Relaxed structures from a DFT study of the Mo2N (fcc metal with ordered N in half of its octahedral holes)(001) / fcc Cu(111) junction

They can include metastable forms and reference structures, such as a clean host or a free molecule. Learned potentials proposed many of the starting structures, and made any amorphous part.

The stack (50 Cu, 30 Mo and 15 N atoms), relaxed in r2SCAN under constraints:
95
Lattice="4.317 0 0 0 12.703 0 0 0 33" pbc="T T F"
Mo 2.159 0 6.5
Mo 2.159 4.234 6.5
Mo 2.159 8.469 6.5
N 2.159 2.117 6.63
N 2.159 6.352 6.63
N 2.159 10.586 6.63
Mo 0 2.117 6.727
Mo 0 6.352 6.727
Mo 0 10.586 6.727
Mo 0 0 8.486
Mo 0 4.234 8.486
Mo 0 8.469 8.486
N 2.159 0 8.583
N 2.159 4.234 8.583
N 2.159 8.469 8.583
Mo 2.159 2.117 8.713
Mo 2.159 6.352 8.713
Mo 2.159 10.586 8.713
Mo 0.001 2.118 10.391
Mo 0.004 6.348 10.388
Mo 0.005 10.588 10.389
N 0.003 0.002 10.613
N 0.003 4.233 10.616
N 0.005 8.468 10.603
Mo 2.163 0.006 10.705
Mo 2.162 4.229 10.706
Mo 2.165 8.467 10.701
N 0.005 6.344 12.446
N 4.315 10.59 12.447
N 0.019 2.119 12.451
Mo 2.153 2.12 12.545
Mo 2.161 6.34 12.534
Mo 2.162 10.594 12.527
Mo 0.004 4.238 12.748
Mo 0.006 8.47 12.717
Mo 0.009 12.694 12.74
Mo 2.187 8.47 14.44
Mo 2.214 0 14.475
Mo 4.242 2.098 14.532
Mo 2.227 4.234 14.493
Mo 4.305 6.412 14.534
Mo 0.032 10.535 14.541
N 2.075 2.117 14.612
N 2.132 6.354 14.591
N 2.173 10.586 14.578
Cu 3.8 8.355 16.624
Cu 1.6 1.985 16.74
Cu 3.755 0.659 16.783
Cu 1.602 7.062 16.814
Cu 3.751 3.308 16.855
Cu 1.585 9.604 16.869
Cu 1.554 4.527 16.99
Cu 3.746 5.762 16.986
Cu 3.734 10.893 17.028
Cu 1.55 12.141 16.957
Cu 2.311 0.725 18.915
Cu 0.158 1.98 18.874
Cu 2.302 3.239 18.943
Cu 0.155 7.08 18.92
Cu 2.331 8.332 18.882
Cu 0.124 4.516 19.034
Cu 2.283 5.805 18.989
Cu 0.145 9.591 18.959
Cu 2.27 10.87 19.002
Cu 0.127 12.159 19.022
Cu 0.855 0.722 21.018
Cu 3.019 1.978 21.002
Cu 0.851 3.238 21.026
Cu 2.991 4.518 21.043
Cu 0.842 5.801 21.043
Cu 3.013 7.069 21.013
Cu 0.859 8.329 21.002
Cu 3.006 9.594 21.021
Cu 2.994 12.148 21.039
Cu 0.837 10.868 21.051
Cu 3.713 0.71 23.088
Cu 1.554 1.98 23.088
Cu 3.713 3.251 23.088
Cu 1.554 4.521 23.088
Cu 3.713 5.791 23.088
Cu 1.554 7.062 23.088
Cu 3.713 8.332 23.088
Cu 1.554 9.602 23.088
Cu 3.713 10.873 23.088
Cu 1.554 12.143 23.088
Cu 2.25 0.71 25.16
Cu 0.091 1.98 25.16
Cu 2.25 3.251 25.16
Cu 0.091 4.521 25.16
Cu 2.25 5.791 25.16
Cu 0.091 7.062 25.16
Cu 2.25 8.332 25.16
Cu 0.091 9.602 25.16
Cu 2.25 10.873 25.16
Cu 0.091 12.143 25.16

The stack (50 Cu, 30 Mo and 15 N atoms), relaxed in r2SCAN under constraints:
95
Lattice="4.317 0 0 0 12.703 0 0 0 33" pbc="T T F"
Mo 2.159 0 6.5
Mo 2.159 4.234 6.5
Mo 2.159 8.469 6.5
N 2.159 2.117 6.63
N 2.159 6.352 6.63
N 2.159 10.586 6.63
Mo 0 2.117 6.727
Mo 0 6.352 6.727
Mo 0 10.586 6.727
Mo 0 0 8.486
Mo 0 4.234 8.486
Mo 0 8.469 8.486
N 2.159 0 8.583
N 2.159 4.234 8.583
N 2.159 8.469 8.583
Mo 2.159 2.117 8.713
Mo 2.159 6.352 8.713
Mo 2.159 10.586 8.713
Mo 0.004 2.12 10.391
Mo 0.004 6.349 10.391
Mo 0.001 10.586 10.389
N 4.312 0.001 10.608
N 4.312 4.234 10.618
N 4.311 8.467 10.608
Mo 2.15 0.006 10.703
Mo 2.154 4.234 10.707
Mo 2.15 8.463 10.703
N 4.304 2.122 12.45
N 4.305 6.345 12.45
N 0.008 10.586 12.448
Mo 2.164 2.125 12.543
Mo 2.165 6.343 12.542
Mo 2.155 10.586 12.524
Mo 4.302 8.476 12.728
Mo 4.301 12.696 12.729
Mo 4.312 4.234 12.752
Mo 0.06 2.073 14.534
Mo 2.085 4.233 14.502
Mo 0.057 6.398 14.533
Mo 2.122 8.47 14.455
Mo 4.252 10.585 14.543
Mo 2.121 12.7 14.457
N 2.23 2.113 14.607
N 2.227 6.354 14.606
N 2.111 10.585 14.57
Cu 0.611 0.394 16.718
Cu 0.609 8.092 16.713
Cu 2.779 1.706 16.772
Cu 2.779 6.781 16.775
Cu 0.634 3.019 16.922
Cu 0.634 5.468 16.926
Cu 2.83 9.324 16.905
Cu 2.832 11.866 16.908
Cu 2.831 4.244 16.991
Cu 0.663 10.596 17.033
Cu 2.076 0.438 18.894
Cu 4.237 1.692 18.893
Cu 4.238 6.794 18.893
Cu 2.075 8.047 18.894
Cu 2.1 2.959 18.966
Cu 4.27 4.243 19.036
Cu 2.101 5.527 18.967
Cu 4.263 9.311 18.992
Cu 2.131 10.594 19
Cu 4.264 11.878 18.994
Cu 3.546 0.443 21.008
Cu 1.387 1.7 21.006
Cu 3.556 2.963 21.035
Cu 1.413 4.246 21.044
Cu 3.557 5.528 21.035
Cu 1.387 6.792 21.006
Cu 3.546 8.05 21.008
Cu 1.405 9.321 21.031
Cu 1.406 11.874 21.031
Cu 3.567 10.597 21.052
Cu 0.699 0.435 23.089
Cu 2.858 1.705 23.089
Cu 0.699 2.976 23.089
Cu 2.858 4.246 23.089
Cu 0.699 5.516 23.089
Cu 2.858 6.787 23.089
Cu 0.699 8.057 23.089
Cu 2.858 9.327 23.089
Cu 0.699 10.598 23.089
Cu 2.858 11.868 23.089
Cu 2.162 0.435 25.16
Cu 0.004 1.705 25.16
Cu 2.162 2.976 25.16
Cu 0.004 4.246 25.16
Cu 2.162 5.516 25.16
Cu 0.004 6.787 25.16
Cu 2.162 8.057 25.16
Cu 0.004 9.327 25.16
Cu 2.162 10.598 25.16
Cu 0.004 11.868 25.16

The stack (50 Cu, 30 Mo and 15 N atoms), relaxed in r2SCAN under constraints:
95
Lattice="4.317 0 0 0 12.703 0 0 0 33" pbc="T T F"
Mo 2.159 0 6.5
Mo 2.159 4.234 6.5
Mo 2.159 8.469 6.5
N 2.159 2.117 6.63
N 2.159 6.352 6.63
N 2.159 10.586 6.63
Mo 0 2.117 6.727
Mo 0 6.352 6.727
Mo 0 10.586 6.727
Mo 0 0 8.486
Mo 0 4.234 8.486
Mo 0 8.469 8.486
N 2.159 0 8.583
N 2.159 4.234 8.583
N 2.159 8.469 8.583
Mo 2.159 2.117 8.713
Mo 2.159 6.352 8.713
Mo 2.159 10.586 8.713
Mo 4.312 2.115 10.39
Mo 4.313 6.352 10.387
Mo 4.31 10.587 10.391
N 0.012 0 10.617
N 0.013 4.233 10.606
N 0.013 8.47 10.609
Mo 2.175 4.229 10.703
Mo 2.174 8.475 10.704
Mo 2.171 12.701 10.707
N 0.018 2.111 12.448
N 4.316 6.352 12.447
Mo 2.158 2.109 12.538
Mo 2.165 6.354 12.523
N 0.023 10.59 12.451
Mo 2.155 10.592 12.543
Mo 0.018 0.001 12.749
Mo 0.03 4.24 12.726
Mo 0.03 8.461 12.732
Mo 2.241 0 14.499
Mo 4.287 2.163 14.534
Mo 2.2 4.237 14.452
Mo 0.089 6.339 14.542
Mo 2.211 8.467 14.461
Mo 4.255 10.553 14.534
N 2.117 2.121 14.597
N 2.233 6.352 14.568
N 2.086 10.583 14.607
Cu 3.667 3.933 16.714
Cu 1.487 2.641 16.804
Cu 3.651 8.956 16.759
Cu 1.489 10.262 16.776
Cu 3.631 1.328 16.939
Cu 1.441 5.173 16.889
Cu 1.427 7.719 16.905
Cu 3.634 11.58 16.9
Cu 1.432 0.101 16.971
Cu 3.601 6.455 17.013
Cu 0.017 2.65 18.907
Cu 2.184 3.907 18.896
Cu 2.176 8.997 18.9
Cu 0.019 10.255 18.891
Cu 4.307 0.097 19.031
Cu 2.154 1.38 18.969
Cu 4.313 5.17 18.978
Cu 2.129 6.45 18.989
Cu 4.308 7.732 18.996
Cu 2.16 11.52 18.953
Cu 2.841 0.096 21.041
Cu 0.695 1.378 21.036
Cu 2.863 2.643 21.009
Cu 0.705 3.903 21.005
Cu 2.85 5.174 21.026
Cu 0.687 6.448 21.048
Cu 2.846 7.724 21.031
Cu 0.705 8.997 21.009
Cu 2.865 10.255 21.003
Cu 0.698 11.518 21.03
Cu 1.39 0.098 23.088
Cu 3.549 1.368 23.088
Cu 1.39 2.638 23.088
Cu 3.549 3.909 23.088
Cu 1.39 5.179 23.088
Cu 3.549 6.449 23.088
Cu 1.39 7.72 23.088
Cu 3.549 8.99 23.088
Cu 1.39 10.26 23.088
Cu 3.549 11.53 23.088
Cu 4.244 0.098 25.159
Cu 2.086 1.368 25.159
Cu 4.244 2.638 25.159
Cu 2.086 3.909 25.159
Cu 4.244 5.179 25.159
Cu 2.086 6.449 25.159
Cu 4.244 7.72 25.159
Cu 2.086 8.99 25.159
Cu 4.244 10.26 25.159
Cu 2.086 11.53 25.159

The stack (50 Cu, 30 Mo and 15 N atoms), relaxed in r2SCAN under constraints:
95
Lattice="4.317 0 0 0 12.703 0 0 0 33" pbc="T T F"
Mo 2.159 0 6.5
Mo 2.159 4.234 6.5
Mo 2.159 8.469 6.5
N 2.159 2.117 6.63
N 2.159 6.352 6.63
N 2.159 10.586 6.63
Mo 0 2.117 6.727
Mo 0 6.352 6.727
Mo 0 10.586 6.727
Mo 0 0 8.486
Mo 0 4.234 8.486
Mo 0 8.469 8.486
N 2.159 0 8.583
N 2.159 4.234 8.583
N 2.159 8.469 8.583
Mo 2.159 2.117 8.713
Mo 2.159 6.352 8.713
Mo 2.159 10.586 8.713
Mo 0.002 2.12 10.391
Mo 0.002 6.349 10.391
Mo 4.316 10.586 10.389
N 4.314 0.001 10.609
N 4.315 4.234 10.618
N 4.314 8.467 10.607
Mo 2.153 0.007 10.704
Mo 2.156 4.234 10.707
Mo 2.153 8.464 10.703
N 4.307 6.345 12.45
N 0.009 10.586 12.448
Mo 2.166 2.124 12.544
N 4.305 2.122 12.451
Mo 2.165 6.343 12.542
Mo 2.155 10.587 12.524
Mo 4.307 8.475 12.728
Mo 4.306 12.696 12.731
Mo 0.001 4.235 12.751
Mo 0.072 2.078 14.535
Mo 2.088 4.234 14.503
Mo 0.06 6.399 14.535
Mo 2.127 8.47 14.454
Mo 4.257 10.58 14.544
Mo 2.121 12.701 14.46
N 2.241 2.114 14.607
N 2.23 6.355 14.604
N 2.115 10.586 14.57
Cu 0.642 0.43 16.735
Cu 0.635 8.121 16.713
Cu 2.809 1.74 16.772
Cu 2.808 6.818 16.782
Cu 0.66 3.054 16.912
Cu 0.66 5.504 16.929
Cu 2.856 9.357 16.894
Cu 2.861 11.9 16.905
Cu 2.857 4.279 16.982
Cu 0.689 10.633 17.024
Cu 2.111 0.473 18.902
Cu 4.27 1.728 18.896
Cu 4.271 6.829 18.902
Cu 2.108 8.084 18.899
Cu 2.126 2.994 18.963
Cu 4.294 4.277 19.034
Cu 2.129 5.561 18.969
Cu 4.291 9.347 18.988
Cu 2.157 10.629 18.994
Cu 4.294 11.912 18.997
Cu 0.671 0.473 21.017
Cu 2.828 1.728 21.014
Cu 0.666 2.989 21.037
Cu 2.815 4.273 21.049
Cu 0.666 5.557 21.04
Cu 2.827 6.82 21.016
Cu 0.671 8.075 21.014
Cu 2.824 9.347 21.036
Cu 2.823 11.903 21.038
Cu 0.666 10.624 21.05
Cu 3.523 0.463 23.093
Cu 1.364 1.733 23.093
Cu 3.523 3.003 23.093
Cu 1.364 4.273 23.093
Cu 3.523 5.544 23.093
Cu 1.364 6.814 23.093
Cu 3.523 8.084 23.093
Cu 1.364 9.355 23.093
Cu 3.523 10.625 23.093
Cu 1.364 11.895 23.093
Cu 2.06 0.463 25.164
Cu 4.218 1.733 25.164
Cu 2.06 3.003 25.164
Cu 4.218 4.273 25.164
Cu 2.06 5.544 25.164
Cu 4.218 6.814 25.164
Cu 2.06 8.084 25.164
Cu 4.218 9.355 25.164
Cu 2.06 10.625 25.164
Cu 4.218 11.895 25.164

The stack (51 Cu, 30 Mo and 15 N atoms), relaxed in r2SCAN under constraints:
96
Lattice="4.317 0 0 0 12.703 0 0 0 33" pbc="T T F"
Mo 2.159 0 6.5
Mo 2.159 4.234 6.5
Mo 2.159 8.469 6.5
N 2.159 2.117 6.63
N 2.159 6.352 6.63
N 2.159 10.586 6.63
Mo 0 2.117 6.727
Mo 0 6.352 6.727
Mo 0 10.586 6.727
Mo 0 0 8.486
Mo 0 4.234 8.486
Mo 0 8.469 8.486
N 2.159 0 8.583
N 2.159 4.234 8.583
N 2.159 8.469 8.583
Mo 2.159 2.117 8.713
Mo 2.159 6.352 8.713
Mo 2.159 10.586 8.713
Mo 4.316 2.121 10.402
Mo 4.316 6.348 10.402
Mo 0.002 10.586 10.367
N 0.004 0.003 10.605
N 0.001 4.234 10.616
N 0.004 8.466 10.605
Mo 2.161 0.007 10.705
Mo 2.159 4.235 10.703
Mo 2.161 8.462 10.705
N 4.311 10.586 12.411
N 4.314 2.123 12.471
N 4.315 6.346 12.471
Mo 2.161 10.586 12.489
Mo 2.157 2.12 12.553
Mo 2.157 6.349 12.554
Mo 0.006 0.018 12.713
Mo 4.315 4.235 12.736
Mo 0.008 8.451 12.713
Mo 2.145 0.004 14.467
Mo 2.149 4.234 14.506
Mo 2.148 8.465 14.468
Mo 0.078 10.585 14.465
N 2.204 10.586 14.545
Mo 0.016 2.141 14.566
N 2.165 2.121 14.609
Mo 0.018 6.33 14.567
N 2.168 6.348 14.609
Cu 4.277 8.597 16.092
Cu 4.268 12.581 16.08
Cu 4.275 4.232 16.42
Cu 2.738 10.575 16.571
Cu 2.103 2.983 17.023
Cu 2.108 5.477 17.024
Cu 2.08 0.34 17.203
Cu 2.087 8.112 17.201
Cu 4.254 1.871 17.284
Cu 4.26 6.592 17.283
Cu 0.606 10.603 17.351
Cu 1.295 4.233 19.083
Cu 3.533 0.423 19.214
Cu 1.383 1.7 19.228
Cu 3.47 2.998 19.238
Cu 3.471 5.47 19.238
Cu 1.384 6.767 19.229
Cu 3.534 8.044 19.214
Cu 3.432 10.585 19.206
Cu 1.336 9.305 19.264
Cu 1.337 11.866 19.276
Cu 0.651 0.44 21.304
Cu 2.812 1.698 21.301
Cu 0.644 2.98 21.266
Cu 2.782 4.237 21.29
Cu 0.644 5.495 21.268
Cu 2.812 6.777 21.301
Cu 0.651 8.035 21.301
Cu 2.808 9.311 21.298
Cu 0.635 10.587 21.298
Cu 2.81 11.866 21.301
Cu 2.106 0.427 23.356
Cu 4.264 1.697 23.356
Cu 2.106 2.967 23.356
Cu 4.264 4.238 23.356
Cu 2.106 5.508 23.356
Cu 4.264 6.778 23.356
Cu 2.106 8.049 23.356
Cu 4.264 9.319 23.356
Cu 2.106 10.589 23.356
Cu 4.264 11.859 23.356
Cu 3.569 0.427 25.427
Cu 1.41 1.697 25.427
Cu 3.569 2.967 25.427
Cu 1.41 4.238 25.427
Cu 3.569 5.508 25.427
Cu 1.41 6.778 25.427
Cu 3.569 8.049 25.427
Cu 1.41 9.319 25.427
Cu 3.569 10.589 25.427
Cu 1.41 11.859 25.427

The stack (49 Cu, 30 Mo and 15 N atoms), relaxed in r2SCAN under constraints:
94
Lattice="4.317 0 0 0 12.703 0 0 0 33" pbc="T T F"
Mo 2.159 0 6.5
Mo 2.159 4.234 6.5
Mo 2.159 8.469 6.5
N 2.159 2.117 6.63
N 2.159 6.352 6.63
N 2.159 10.586 6.63
Mo 0 2.117 6.727
Mo 0 6.352 6.727
Mo 0 10.586 6.727
Mo 0 0 8.486
Mo 0 4.234 8.486
Mo 0 8.469 8.486
N 2.159 0 8.583
N 2.159 4.234 8.583
N 2.159 8.469 8.583
Mo 2.159 2.117 8.713
Mo 2.159 6.352 8.713
Mo 2.159 10.586 8.713
Mo 0.005 2.118 10.376
Mo 0.005 6.351 10.376
Mo 0.007 10.586 10.421
N 4.311 4.234 10.606
N 4.311 8.471 10.609
N 4.311 12.701 10.609
Mo 2.154 4.234 10.699
Mo 2.153 8.479 10.707
Mo 2.152 12.692 10.707
N 0.003 2.12 12.424
N 0.003 6.348 12.424
Mo 2.153 2.13 12.509
Mo 2.152 6.339 12.509
N 4.31 10.585 12.523
Mo 2.161 10.585 12.601
Mo 4.308 4.234 12.729
Mo 4.297 8.477 12.725
Mo 4.297 12.693 12.725
Mo 2.164 0.015 14.448
Mo 2.164 8.453 14.449
Mo 4.27 2.064 14.498
Mo 2.215 4.234 14.461
Mo 4.269 6.402 14.498
N 2.103 2.12 14.576
N 2.101 6.348 14.576
Mo 4.284 10.585 14.593
N 2.135 10.586 14.693
Cu 3.96 0.301 16.558
Cu 3.955 8.158 16.562
Cu 1.764 1.683 16.694
Cu 1.762 6.774 16.693
Cu 1.76 9.351 16.847
Cu 1.766 11.807 16.843
Cu 3.893 3.008 16.875
Cu 3.892 5.45 16.872
Cu 1.701 4.228 16.969
Cu 2.472 0.41 18.787
Cu 0.296 1.655 18.789
Cu 0.296 6.803 18.789
Cu 2.471 8.048 18.789
Cu 0.273 9.34 18.791
Cu 0.274 11.821 18.786
Cu 2.427 2.929 18.897
Cu 2.428 5.529 18.897
Cu 2.445 10.58 18.864
Cu 0.255 4.229 18.965
Cu 0.99 0.406 20.877
Cu 3.148 1.668 20.903
Cu 0.973 2.934 20.933
Cu 3.115 4.226 20.945
Cu 0.974 5.518 20.933
Cu 3.148 6.783 20.904
Cu 0.989 8.045 20.878
Cu 3.151 9.307 20.896
Cu 0.983 10.578 20.908
Cu 3.152 11.848 20.895
Cu 3.842 0.414 22.969
Cu 1.683 1.685 22.969
Cu 3.842 2.955 22.969
Cu 1.683 4.225 22.969
Cu 3.842 5.496 22.969
Cu 1.683 6.766 22.969
Cu 3.842 8.036 22.969
Cu 1.683 9.307 22.969
Cu 3.842 10.577 22.969
Cu 1.683 11.847 22.969
Cu 2.379 0.414 25.04
Cu 0.22 1.685 25.04
Cu 2.379 2.955 25.04
Cu 0.22 4.225 25.04
Cu 2.379 5.496 25.04
Cu 0.22 6.766 25.04
Cu 2.379 8.036 25.04
Cu 0.22 9.307 25.04
Cu 2.379 10.577 25.04
Cu 0.22 11.847 25.04

One of the parted halves (30 Mo and 15 N atoms), relaxed in r2SCAN with the first 18 atoms held:
45
Lattice="4.317 0 0 0 12.703 0 0 0 33" pbc="T T F"
Mo 2.159 0 6.5
Mo 2.159 4.234 6.5
Mo 2.159 8.469 6.5
N 2.159 2.117 6.63
N 2.159 6.352 6.63
N 2.159 10.586 6.63
Mo 0 2.117 6.727
Mo 0 6.352 6.727
Mo 0 10.586 6.727
Mo 0 0 8.486
Mo 0 4.234 8.486
Mo 0 8.469 8.486
N 2.159 0 8.583
N 2.159 4.234 8.583
N 2.159 8.469 8.583
Mo 2.159 2.117 8.713
Mo 2.159 6.352 8.713
Mo 2.159 10.586 8.713
Mo 0 2.118 10.368
Mo 0.001 6.352 10.368
Mo 0 10.586 10.367
N 0 0 10.605
N 0 4.235 10.605
N 0.003 8.469 10.605
Mo 2.159 0.003 10.705
Mo 2.159 4.235 10.705
Mo 2.159 8.468 10.705
N 0.001 2.119 12.46
N 0.004 6.353 12.459
N 0.004 10.587 12.459
Mo 2.159 2.119 12.596
Mo 2.161 6.353 12.595
Mo 2.16 10.586 12.595
Mo 0.001 0.001 12.734
Mo 0.001 4.236 12.734
Mo 0.001 8.47 12.734
Mo 2.16 0.001 14.386
Mo 2.16 4.236 14.387
Mo 2.16 8.47 14.386
Mo 4.313 2.117 14.47
Mo 4.314 6.353 14.469
Mo 4.311 10.587 14.469
N 2.156 2.119 14.753
N 2.156 6.353 14.753
N 2.154 10.588 14.753

One of the parted halves (50 Cu atoms), relaxed in r2SCAN with the first 20 atoms held:
50
Lattice="4.317 0 0 0 12.703 0 0 0 33" pbc="T T F"
Cu 0.699 0.435 23.089
Cu 2.858 1.705 23.089
Cu 0.699 2.976 23.089
Cu 2.858 4.246 23.089
Cu 0.699 5.516 23.089
Cu 2.858 6.787 23.089
Cu 0.699 8.057 23.089
Cu 2.858 9.327 23.089
Cu 0.699 10.598 23.089
Cu 2.858 11.868 23.089
Cu 2.162 0.435 25.16
Cu 0.004 1.705 25.16
Cu 2.162 2.976 25.16
Cu 0.004 4.246 25.16
Cu 2.162 5.516 25.16
Cu 0.004 6.787 25.16
Cu 2.162 8.057 25.16
Cu 0.004 9.327 25.16
Cu 2.162 10.598 25.16
Cu 0.004 11.868 25.16
Cu 0.629 0.428 16.911
Cu 2.788 1.698 16.912
Cu 0.629 2.968 16.912
Cu 2.787 4.239 16.913
Cu 0.629 5.509 16.913
Cu 2.788 6.779 16.912
Cu 0.63 8.05 16.913
Cu 2.787 9.32 16.911
Cu 0.629 10.59 16.91
Cu 2.788 11.861 16.912
Cu 2.089 0.43 18.96
Cu 4.247 1.7 18.96
Cu 2.089 2.97 18.96
Cu 4.248 4.24 18.961
Cu 2.089 5.511 18.961
Cu 4.248 6.781 18.961
Cu 2.09 8.052 18.96
Cu 4.248 9.322 18.96
Cu 2.089 10.592 18.96
Cu 4.248 11.862 18.96
Cu 3.553 0.433 21.025
Cu 1.394 1.703 21.025
Cu 3.552 2.973 21.025
Cu 1.394 4.244 21.025
Cu 3.553 5.514 21.026
Cu 1.394 6.784 21.025
Cu 3.553 8.055 21.025
Cu 1.394 9.325 21.025
Cu 3.553 10.595 21.025
Cu 1.394 11.865 21.025
